Relaxed surfaces of In2S3 (Cmc21)

Miller indices refer to the conventional cell with roughly a = 3.9 Å, b = 19.6 Å, c = 6.5 Å. A slab's termination, or an adsorbate's site, needn't be the most stable one. Unless it was free, the lattice is the bulk crystal's, which may come from another functional.

A (010) slab (8 In and 12 S atoms), relaxed in r2SCAN+rVV10:
20
Lattice="3.9475 0 0 0 6.3772 0 0 0 30.9231" pbc="T T F"
S 0 1.682 7.202
S 1.974 5.169 7.907
In 1.974 2.776 8.208
In 0 6.272 9.148
S 1.974 1.39 10.321
S 0 4.596 11.168
In 1.974 3.087 12.31
In 0 5.963 13.307
S 0 1.986 13.554
S 1.974 4.843 14.281
S 1.974 1.655 16.642
S 0 5.175 17.369
In 0 2.775 17.617
In 1.974 6.275 18.613
S 0 1.408 19.756
S 1.974 4.579 20.602
In 0 3.084 21.775
In 1.974 5.965 22.715
S 1.974 1.981 23.016
S 0 4.87 23.721

A (010) slab (12 In and 18 S atoms), relaxed in r2SCAN+rVV10 with the first 10 atoms held:
30
Lattice="3.9475 0 0 0 6.3772 0 0 0 40.3833" pbc="T T F"
S 1.974 1.641 16.63
S 0 5.174 17.389
In 0 2.77 17.59
In 1.974 6.28 18.628
S 0 1.423 19.742
S 1.974 4.611 20.642
In 0 3.092 21.755
In 1.974 5.959 22.793
S 1.974 1.986 22.994
S 0 4.83 23.753
S 0 1.682 7.202
S 1.974 5.169 7.907
In 1.974 2.776 8.208
In 0 6.272 9.148
S 1.974 1.39 10.321
S 0 4.596 11.168
In 1.974 3.087 12.31
In 0 5.963 13.307
S 0 1.986 13.554
S 1.974 4.843 14.281
S 0 1.655 26.102
S 1.974 5.175 26.829
In 1.974 2.775 27.077
In 0 6.275 28.073
S 1.974 1.408 29.216
S 0 4.579 30.063
In 1.974 3.084 31.235
In 0 5.965 32.175
S 0 1.981 32.476
S 1.974 4.87 33.181
